Relaxed surfaces of HgAl4 (Pmmn)

Miller indices refer to the conventional cell with roughly a = 2.8 Å, b = 4.0 Å, c = 30.8 Å. A slab's termination, or an adsorbate's site, needn't be the most stable one. Unless it was free, the lattice is the bulk crystal's, which may come from another functional.

A (001) slab (32 Al and 8 Hg atoms), relaxed in r2SCAN with the first 34 atoms held:
40
Lattice="2.8291 0 0 0 7.9877 0 0 0 45.7981" pbc="T T F"
Al 2.122 2.995 11.189
Al 2.122 6.989 11.189
Al 0.707 0.998 12.598
Al 0.707 4.992 12.598
Al 2.122 2.995 14.012
Al 2.122 6.989 14.012
Al 0.707 0.998 15.414
Al 0.707 4.992 15.414
Al 2.122 2.995 16.826
Al 2.122 6.989 16.826
Al 0.707 0.998 18.238
Al 0.707 4.992 18.238
Al 2.122 2.995 19.641
Al 2.122 6.989 19.641
Al 0.707 0.998 21.053
Al 0.707 4.992 21.053
Al 2.122 2.995 22.457
Al 2.122 6.989 22.457
Al 0.707 0.998 23.87
Al 0.707 4.992 23.87
Al 2.122 2.995 25.273
Al 2.122 6.989 25.273
Al 0.707 0.998 26.684
Al 0.707 4.992 26.684
Al 2.122 2.995 28.096
Al 2.122 6.989 28.096
Al 0.707 0.998 29.499
Al 0.707 4.992 29.499
Al 2.122 2.995 30.912
Al 2.122 6.989 30.912
Al 0.707 0.998 32.322
Al 0.707 4.992 32.322
Hg 2.122 2.995 34.147
Hg 2.122 6.989 34.147
Hg 2.122 6.989 7.172
Hg 0.707 1.107 9.34
Hg 0.707 4.884 9.34
Hg 0.707 0.792 36.52
Hg 0.707 5.199 36.52
Hg 2.122 2.995 38.599

A (001) slab with O added as an adsorbate (64 Al, 16 Hg and 1 O atoms), relaxed in r2SCAN with the first 74 atoms held:
81
Lattice="5.6583 0 0 0 7.9877 0 0 0 45.7981" pbc="T T F"
Hg 2.122 2.995 5.949
Hg 4.951 2.995 5.949
Hg 0.707 0.792 8.028
Hg 3.536 0.792 8.028
Hg 0.707 5.199 8.028
Hg 3.536 5.199 8.028
Hg 2.122 2.995 10.401
Hg 4.951 2.995 10.401
Hg 2.122 6.989 10.401
Hg 4.951 6.989 10.401
Al 0.707 0.998 12.226
Al 3.536 0.998 12.226
Al 0.707 4.992 12.226
Al 3.536 4.992 12.226
Al 2.122 2.995 13.636
Al 4.951 2.995 13.636
Al 2.122 6.989 13.636
Al 4.951 6.989 13.636
Al 0.707 0.998 15.049
Al 3.536 0.998 15.049
Al 0.707 4.992 15.049
Al 3.536 4.992 15.049
Al 2.122 2.995 16.452
Al 4.951 2.995 16.452
Al 2.122 6.989 16.452
Al 4.951 6.989 16.452
Al 0.707 0.998 17.864
Al 3.536 0.998 17.864
Al 0.707 4.992 17.864
Al 3.536 4.992 17.864
Al 2.122 2.995 19.275
Al 4.951 2.995 19.275
Al 2.122 6.989 19.275
Al 4.951 6.989 19.275
Al 0.707 0.998 20.678
Al 3.536 0.998 20.678
Al 0.707 4.992 20.678
Al 3.536 4.992 20.678
Al 2.122 2.995 22.091
Al 4.951 2.995 22.091
Al 2.122 6.989 22.091
Al 4.951 6.989 22.091
Al 0.707 0.998 23.495
Al 3.536 0.998 23.495
Al 0.707 4.992 23.495
Al 3.536 4.992 23.495
Al 2.122 2.995 24.907
Al 4.951 2.995 24.907
Al 2.122 6.989 24.907
Al 4.951 6.989 24.907
Al 0.707 0.998 26.31
Al 3.536 0.998 26.31
Al 0.707 4.992 26.31
Al 3.536 4.992 26.31
Al 2.122 2.995 27.722
Al 4.951 2.995 27.722
Al 2.122 6.989 27.722
Al 4.951 6.989 27.722
Al 0.707 0.998 29.134
Al 3.536 0.998 29.134
Al 0.707 4.992 29.134
Al 3.536 4.992 29.134
Al 2.122 2.995 30.536
Al 4.951 2.995 30.536
Al 2.122 6.989 30.536
Al 4.951 6.989 30.536
Al 0.707 0.998 31.95
Al 3.536 0.998 31.95
Al 0.707 4.992 31.95
Al 3.536 4.992 31.95
Al 2.122 2.995 33.359
Al 4.951 2.995 33.359
Al 2.122 6.989 33.359
Al 4.951 6.989 33.359
O 3.534 2.995 34.379
Hg 0.652 0.929 35.146
Hg 0.652 5.062 35.146
Hg 3.469 0.649 35.927
Hg 3.469 5.341 35.927
Hg 1.871 6.989 38.279
Hg 4.727 6.989 38.282

A (001) slab (64 Al and 16 Hg atoms), relaxed in r2SCAN with the first 74 atoms held:
80
Lattice="5.6583 0 0 0 7.9877 0 0 0 45.7981" pbc="T T F"
Hg 2.122 2.995 5.949
Hg 4.951 2.995 5.949
Hg 0.707 0.792 8.028
Hg 3.536 0.792 8.028
Hg 0.707 5.199 8.028
Hg 3.536 5.199 8.028
Hg 2.122 2.995 10.401
Hg 4.951 2.995 10.401
Hg 2.122 6.989 10.401
Hg 4.951 6.989 10.401
Al 0.707 0.998 12.226
Al 3.536 0.998 12.226
Al 0.707 4.992 12.226
Al 3.536 4.992 12.226
Al 2.122 2.995 13.636
Al 4.951 2.995 13.636
Al 2.122 6.989 13.636
Al 4.951 6.989 13.636
Al 0.707 0.998 15.049
Al 3.536 0.998 15.049
Al 0.707 4.992 15.049
Al 3.536 4.992 15.049
Al 2.122 2.995 16.452
Al 4.951 2.995 16.452
Al 2.122 6.989 16.452
Al 4.951 6.989 16.452
Al 0.707 0.998 17.864
Al 3.536 0.998 17.864
Al 0.707 4.992 17.864
Al 3.536 4.992 17.864
Al 2.122 2.995 19.275
Al 4.951 2.995 19.275
Al 2.122 6.989 19.275
Al 4.951 6.989 19.275
Al 0.707 0.998 20.678
Al 3.536 0.998 20.678
Al 0.707 4.992 20.678
Al 3.536 4.992 20.678
Al 2.122 2.995 22.091
Al 4.951 2.995 22.091
Al 2.122 6.989 22.091
Al 4.951 6.989 22.091
Al 0.707 0.998 23.495
Al 3.536 0.998 23.495
Al 0.707 4.992 23.495
Al 3.536 4.992 23.495
Al 2.122 2.995 24.907
Al 4.951 2.995 24.907
Al 2.122 6.989 24.907
Al 4.951 6.989 24.907
Al 0.707 0.998 26.31
Al 3.536 0.998 26.31
Al 0.707 4.992 26.31
Al 3.536 4.992 26.31
Al 2.122 2.995 27.722
Al 4.951 2.995 27.722
Al 2.122 6.989 27.722
Al 4.951 6.989 27.722
Al 0.707 0.998 29.134
Al 3.536 0.998 29.134
Al 0.707 4.992 29.134
Al 3.536 4.992 29.134
Al 2.122 2.995 30.536
Al 4.951 2.995 30.536
Al 2.122 6.989 30.536
Al 4.951 6.989 30.536
Al 0.707 0.998 31.95
Al 3.536 0.998 31.95
Al 0.707 4.992 31.95
Al 3.536 4.992 31.95
Al 2.122 2.995 33.359
Al 4.951 2.995 33.359
Al 2.122 6.989 33.359
Al 4.951 6.989 33.359
Hg 0.707 0.949 34.996
Hg 0.707 5.042 34.996
Hg 3.536 1.469 35.677
Hg 3.536 4.522 35.677
Hg 3.563 6.989 37.428
Hg 0.734 6.989 37.452
